Relaxed structures: Tl2CdGeSe4

In Tl2CdGeSe4, a fraction x of the Tl atoms was replaced by In. Every composition used one cell of 8 atoms with 2 of these sites, and the atoms and the lattice relaxed.

Tl2CdGeSe4 (I-42m), relaxed in HSE06 (our DFT code):
{"group": "I-42m", "cell": {"a": 8.154, "c": 6.805}, "sites": [["Cd", "2a", 0, 0, 0], ["Ge", "2b", 0, 0, 0.5], ["Se", "8i", 0.1623, 0.1623, 0.7157], ["Tl", "4c", 0, 0.5, 0]]}

Tl2CdGeSe4 (I-42m), relaxed in PBEsol (our DFT code):
{"group": "I-42m", "cell": {"a": 7.93, "c": 6.687}, "sites": [["Cd", "2a", 0, 0, 0], ["Ge", "2b", 0, 0, 0.5], ["Se", "8i", 0.1687, 0.1687, 0.7189], ["Tl", "4c", 0, 0.5, 0]]}

Tl2CdGeSe4 (I-42m), relaxed in LDA (Quantum ESPRESSO):
{"group": "I-42m", "cell": {"a": 7.79, "c": 6.596}, "sites": [["Cd", "2a", 0, 0, 0], ["Ge", "2b", 0, 0, 0.5], ["Se", "8i", 0.1712, 0.1712, 0.7201], ["Tl", "4c", 0, 0.5, 0]]}

Tl2CdGeSe4 (I-42m), relaxed in r2SCAN+rVV10 (VASP):
{"group": "I-42m", "cell": {"a": 8.004, "c": 6.758}, "sites": [["Cd", "2a", 0, 0, 0], ["Ge", "2b", 0, 0, 0.5], ["Se", "8i", 0.1665, 0.1665, 0.7167], ["Tl", "4c", 0, 0.5, 0]]}

Tl2CdGeSe4 (I-42m), relaxed in rMS-RPBEl (VASP):
{"group": "I-42m", "cell": {"a": 8.28, "c": 6.866}, "sites": [["Cd", "2a", 0, 0, 0], ["Ge", "2b", 0, 0, 0.5], ["Se", "8i", 0.1608, 0.1608, 0.7153], ["Tl", "4c", 0, 0.5, 0]]}

Tl2CdGeSe4 (I-42m), relaxed in r2SCAN0 (our DFT code):
{"group": "I-42m", "cell": {"a": 8.098, "c": 6.773}, "sites": [["Cd", "2a", 0, 0, 0], ["Ge", "2b", 0, 0, 0.5], ["Se", "8i", 0.1625, 0.1625, 0.7154], ["Tl", "4c", 0, 0.5, 0]]}

Tl2CdGeSe4 (I-42m), relaxed in rev-vdW-DF2 (CP2K):
{"group": "I-42m", "cell": {"a": 8.075, "c": 6.859}, "sites": [["Cd", "2a", 0, 0, 0], ["Ge", "2b", 0, 0, 0.5], ["Se", "8i", 0.1681, 0.1681, 0.7176], ["Tl", "4c", 0, 0.5, 0]]}

TlInCdGeSe4 (I222), relaxed in PBEsol (our DFT code):
{"group": "I222", "cell": {"a": 6.641, "b": 7.869, "c": 7.936}, "sites": [["Cd", "2a", 0, 0, 0], ["Ge", "2b", 0, 0.5, 0.5], ["In", "2c", 0, 0, 0.5], ["Se", "8k", 0.2189, 0.3291, 0.6693], ["Tl", "2d", 0, 0.5, 0]]}

TlInCdGeSe4 (I222), relaxed in LDA (Quantum ESPRESSO):
{"group": "I222", "cell": {"a": 6.554, "b": 7.735, "c": 7.787}, "sites": [["Cd", "2a", 0, 0, 0], ["Ge", "2b", 0, 0.5, 0.5], ["In", "2c", 0, 0, 0.5], ["Se", "8k", 0.2202, 0.3265, 0.6718], ["Tl", "2d", 0, 0.5, 0]]}

TlInCdGeSe4 (I222), relaxed in r2SCAN+rVV10 (VASP):
{"group": "I222", "cell": {"a": 6.717, "b": 7.946, "c": 8.026}, "sites": [["Cd", "2a", 0, 0, 0], ["Ge", "2b", 0, 0.5, 0.5], ["In", "2c", 0, 0, 0.5], ["Se", "8k", 0.2165, 0.3316, 0.6665], ["Tl", "2d", 0, 0.5, 0]]}

TlInCdGeSe4 (I222), relaxed in rMS-RPBEl (VASP):
{"group": "I222", "cell": {"a": 6.805, "b": 8.199, "c": 8.299}, "sites": [["Cd", "2a", 0, 0, 0], ["Ge", "2b", 0, 0.5, 0.5], ["In", "2c", 0, 0, 0.5], ["Se", "8k", 0.2153, 0.3366, 0.6611], ["Tl", "2d", 0, 0.5, 0]]}

TlInCdGeSe4 (I222), relaxed in r2SCAN0 (our DFT code):
{"group": "I222", "cell": {"a": 6.735, "b": 8.044, "c": 8.12}, "sites": [["Cd", "2a", 0, 0, 0], ["Ge", "2b", 0, 0.5, 0.5], ["In", "2c", 0, 0, 0.5], ["Se", "8k", 0.2153, 0.3357, 0.6624], ["Tl", "2d", 0, 0.5, 0]]}

TlInCdGeSe4 (I222), relaxed in rev-vdW-DF2 (CP2K):
{"group": "I222", "cell": {"a": 6.82, "b": 8.013, "c": 8.09}, "sites": [["Cd", "2a", 0, 0, 0], ["Ge", "2b", 0, 0.5, 0.5], ["In", "2c", 0, 0, 0.5], ["Se", "8k", 0.2175, 0.3299, 0.6684], ["Tl", "2d", 0, 0.5, 0]]}

In2CdGeSe4 (I-42m), unstable to distortion according to a learned potential, relaxed in PBEsol (our DFT code):
{"group": "I-42m", "cell": {"a": 7.854, "c": 6.594}, "sites": [["Cd", "2a", 0, 0, 0], ["Ge", "2b", 0, 0, 0.5], ["In", "4c", 0, 0.5, 0], ["Se", "8i", 0.1721, 0.1721, 0.7194]]}

In2CdGeSe4 (I-42m), unstable to distortion according to a learned potential, relaxed in r2SCAN (our DFT code):
{"group": "I-42m", "cell": {"a": 8.078, "c": 6.683}, "sites": [["Cd", "2a", 0, 0, 0], ["Ge", "2b", 0, 0, 0.5], ["In", "4c", 0, 0.5, 0], ["Se", "8i", 0.1659, 0.1659, 0.7159]]}

In2CdGeSe4 (I-42m), unstable to distortion according to a learned potential, relaxed in r2SCAN+rVV10 (VASP):
{"group": "I-42m", "cell": {"a": 7.976, "c": 6.657}, "sites": [["Cd", "2a", 0, 0, 0], ["Ge", "2b", 0, 0, 0.5], ["In", "4c", 0, 0.5, 0], ["Se", "8i", 0.1685, 0.1685, 0.7164]]}

In2CdGeSe4 (I-42m), unstable to distortion according to a learned potential, relaxed in rMS-RPBEl (VASP):
{"group": "I-42m", "cell": {"a": 8.218, "c": 6.729}, "sites": [["Cd", "2a", 0, 0, 0], ["Ge", "2b", 0, 0, 0.5], ["In", "4c", 0, 0.5, 0], ["Se", "8i", 0.1638, 0.1638, 0.7154]]}

In2CdGeSe4 (I-42m), unstable to distortion according to a learned potential, relaxed in r2SCAN0 (our DFT code):
{"group": "I-42m", "cell": {"a": 8.073, "c": 6.68}, "sites": [["Cd", "2a", 0, 0, 0], ["Ge", "2b", 0, 0, 0.5], ["In", "4c", 0, 0.5, 0], ["Se", "8i", 0.1642, 0.1642, 0.7152]]}

In2CdGeSe4 (I-42m), unstable to distortion according to a learned potential, relaxed in rev-vdW-DF2 (CP2K):
{"group": "I-42m", "cell": {"a": 8.028, "c": 6.773}, "sites": [["Cd", "2a", 0, 0, 0], ["Ge", "2b", 0, 0, 0.5], ["In", "4c", 0, 0.5, 0], ["Se", "8i", 0.1704, 0.1704, 0.7175]]}
